Relaxed structures from a DFT study of Nb (Im-3m); in shear on (112) along [-1-11]

They can include metastable forms, forms that only their symmetry keeps from distorting, and reference structures, such as a clean host or a free molecule. Many lattices were held, and may come from another functional.

The crystal (Nb), relaxed in r2SCAN with its shear strain held at 1.4% and its other strains free:
{"group": "C2/m", "cell": {"a": 3.31, "b": 4.701, "c": 2.829, "beta": 125.01}, "sites": [["Nb", "2a", 0, 0, 0]]}

The crystal (Nb), relaxed in r2SCAN with its shear strain held at 3.5% and its other strains free:
{"group": "C2/m", "cell": {"a": 3.315, "b": 4.754, "c": 2.771, "beta": 124.32}, "sites": [["Nb", "2a", 0, 0, 0]]}

The crystal (Nb), relaxed in r2SCAN with its shear strain held at 7% and its other strains free:
{"group": "C2/m", "cell": {"a": 3.361, "b": 4.816, "c": 2.745, "beta": 125.68}, "sites": [["Nb", "2a", 0, 0, 0]]}

The crystal (Nb), relaxed in r2SCAN with its shear strain held at 5.25% and its other strains free:
{"group": "C2/m", "cell": {"a": 3.337, "b": 4.786, "c": 2.754, "beta": 124.89}, "sites": [["Nb", "2a", 0, 0, 0]]}

The crystal (Nb), relaxed in r2SCAN with its shear strain held at 2.45% and its other strains free:
{"group": "C2/m", "cell": {"a": 3.31, "b": 4.729, "c": 2.795, "beta": 124.49}, "sites": [["Nb", "2a", 0, 0, 0]]}

The crystal (Nb), relaxed in r2SCAN with its shear strain held at 10.5% and its other strains free:
{"group": "C2/m", "cell": {"a": 3.419, "b": 4.845, "c": 2.729, "beta": 126.87}, "sites": [["Nb", "2a", 0, 0, 0]]}

The crystal (Nb), relaxed in r2SCAN with its shear strain held at 14% and its other strains free:
{"group": "C2/m", "cell": {"a": 3.481, "b": 4.864, "c": 2.719, "beta": 128.06}, "sites": [["Nb", "2a", 0, 0, 0]]}

The crystal (Nb), relaxed in r2SCAN with its shear strain held at 17.5% and its other strains free:
{"group": "C2/m", "cell": {"a": 3.548, "b": 4.878, "c": 2.716, "beta": 129.34}, "sites": [["Nb", "2a", 0, 0, 0]]}

The crystal (Nb), relaxed in r2SCAN with its shear strain held at 24.5% and its other strains free:
{"group": "C2/m", "cell": {"a": 3.684, "b": 4.906, "c": 2.724, "beta": 132.01}, "sites": [["Nb", "2a", 0, 0, 0]]}

The crystal (Nb), relaxed in r2SCAN with its shear strain held at 22.75% and its other strains free:
{"group": "C2/m", "cell": {"a": 3.649, "b": 4.901, "c": 2.721, "beta": 131.37}, "sites": [["Nb", "2a", 0, 0, 0]]}

The crystal (Nb), relaxed in r2SCAN with its shear strain held at 21% and its other strains free:
{"group": "C2/m", "cell": {"a": 3.615, "b": 4.894, "c": 2.719, "beta": 130.71}, "sites": [["Nb", "2a", 0, 0, 0]]}

The crystal (Nb), relaxed in r2SCAN with its shear strain held at 2.98% and its other strains free:
{"group": "C2/m", "cell": {"a": 3.311, "b": 4.744, "c": 2.779, "beta": 124.3}, "sites": [["Nb", "2a", 0, 0, 0]]}

The crystal (Nb), relaxed in PBEsol with its shear strain held at 1.4% and its other strains free:
{"group": "C2/m", "cell": {"a": 3.283, "b": 4.651, "c": 2.809, "beta": 125.24}, "sites": [["Nb", "2a", 0, 0, 0]]}

The crystal (Nb), relaxed in PBEsol with its shear strain held at 3.5% and its other strains free:
{"group": "C2/m", "cell": {"a": 3.295, "b": 4.701, "c": 2.766, "beta": 125.1}, "sites": [["Nb", "2a", 0, 0, 0]]}

The crystal (Nb), relaxed in PBEsol with its shear strain held at 7% and its other strains free:
{"group": "C2/m", "cell": {"a": 3.339, "b": 4.754, "c": 2.734, "beta": 126.08}, "sites": [["Nb", "2a", 0, 0, 0]]}

The crystal (Nb), relaxed in PBEsol with its shear strain held at 2.45% and its other strains free:
{"group": "C2/m", "cell": {"a": 3.289, "b": 4.674, "c": 2.788, "beta": 125.15}, "sites": [["Nb", "2a", 0, 0, 0]]}

The crystal (Nb), relaxed in PBEsol with its shear strain held at 2.98% and its other strains free:
{"group": "C2/m", "cell": {"a": 3.292, "b": 4.688, "c": 2.776, "beta": 125.12}, "sites": [["Nb", "2a", 0, 0, 0]]}

The crystal (Nb), relaxed in PBEsol with its shear strain held at 10.5% and its other strains free:
{"group": "C2/m", "cell": {"a": 3.396, "b": 4.776, "c": 2.715, "beta": 127.07}, "sites": [["Nb", "2a", 0, 0, 0]]}

The crystal (Nb), relaxed in PBEsol with its shear strain held at 14% and its other strains free:
{"group": "C2/m", "cell": {"a": 3.457, "b": 4.795, "c": 2.704, "beta": 128.22}, "sites": [["Nb", "2a", 0, 0, 0]]}

The crystal (Nb), relaxed in PBEsol with its shear strain held at 17.5% and its other strains free:
{"group": "C2/m", "cell": {"a": 3.521, "b": 4.815, "c": 2.7, "beta": 129.49}, "sites": [["Nb", "2a", 0, 0, 0]]}

The crystal (Nb), relaxed in PBEsol with its shear strain held at 24.5% and its other strains free:
{"group": "C2/m", "cell": {"a": 3.654, "b": 4.847, "c": 2.703, "beta": 132.03}, "sites": [["Nb", "2a", 0, 0, 0]]}

The crystal (Nb), relaxed in PBEsol with its shear strain held at 22.75% and its other strains free:
{"group": "C2/m", "cell": {"a": 3.62, "b": 4.841, "c": 2.701, "beta": 131.41}, "sites": [["Nb", "2a", 0, 0, 0]]}

The crystal (Nb), relaxed in PBEsol with its shear strain held at 21% and its other strains free:
{"group": "C2/m", "cell": {"a": 3.587, "b": 4.833, "c": 2.7, "beta": 130.78}, "sites": [["Nb", "2a", 0, 0, 0]]}

The crystal (Nb), relaxed in PBEsol with its shear strain held at 19.25% and its other strains free:
{"group": "C2/m", "cell": {"a": 3.554, "b": 4.824, "c": 2.7, "beta": 130.13}, "sites": [["Nb", "2a", 0, 0, 0]]}

The crystal (Nb), relaxed in RPBE with its shear strain held at 1.4% and its other strains free:
{"group": "C2/m", "cell": {"a": 3.34, "b": 4.732, "c": 2.858, "beta": 125.23}, "sites": [["Nb", "2a", 0, 0, 0]]}

The crystal (Nb), relaxed in RPBE with its shear strain held at 3.5% and its other strains free:
{"group": "C2/m", "cell": {"a": 3.353, "b": 4.775, "c": 2.813, "beta": 124.95}, "sites": [["Nb", "2a", 0, 0, 0]]}

The crystal (Nb), relaxed in RPBE with its shear strain held at 7% and its other strains free:
{"group": "C2/m", "cell": {"a": 3.398, "b": 4.828, "c": 2.778, "beta": 125.86}, "sites": [["Nb", "2a", 0, 0, 0]]}

The crystal (Nb), relaxed in RPBE with its shear strain held at 10.5% and its other strains free:
{"group": "C2/m", "cell": {"a": 3.456, "b": 4.855, "c": 2.761, "beta": 126.98}, "sites": [["Nb", "2a", 0, 0, 0]]}

The crystal (Nb), relaxed in RPBE with its shear strain held at 14% and its other strains free:
{"group": "C2/m", "cell": {"a": 3.519, "b": 4.871, "c": 2.751, "beta": 128.14}, "sites": [["Nb", "2a", 0, 0, 0]]}

The crystal (Nb), relaxed in RPBE with its shear strain held at 17.5% and its other strains free:
{"group": "C2/m", "cell": {"a": 3.584, "b": 4.891, "c": 2.747, "beta": 129.44}, "sites": [["Nb", "2a", 0, 0, 0]]}

The crystal (Nb), relaxed in RPBE with its shear strain held at 24.5% and its other strains free:
{"group": "C2/m", "cell": {"a": 3.72, "b": 4.921, "c": 2.752, "beta": 132.01}, "sites": [["Nb", "2a", 0, 0, 0]]}

The crystal (Nb), relaxed in RPBE with its shear strain held at 22.75% and its other strains free:
{"group": "C2/m", "cell": {"a": 3.686, "b": 4.915, "c": 2.749, "beta": 131.36}, "sites": [["Nb", "2a", 0, 0, 0]]}

The crystal (Nb), relaxed in RPBE with its shear strain held at 21% and its other strains free:
{"group": "C2/m", "cell": {"a": 3.652, "b": 4.908, "c": 2.748, "beta": 130.72}, "sites": [["Nb", "2a", 0, 0, 0]]}

The crystal (Nb), relaxed in RPBE with its shear strain held at 19.25% and its other strains free:
{"group": "C2/m", "cell": {"a": 3.618, "b": 4.899, "c": 2.747, "beta": 130.07}, "sites": [["Nb", "2a", 0, 0, 0]]}
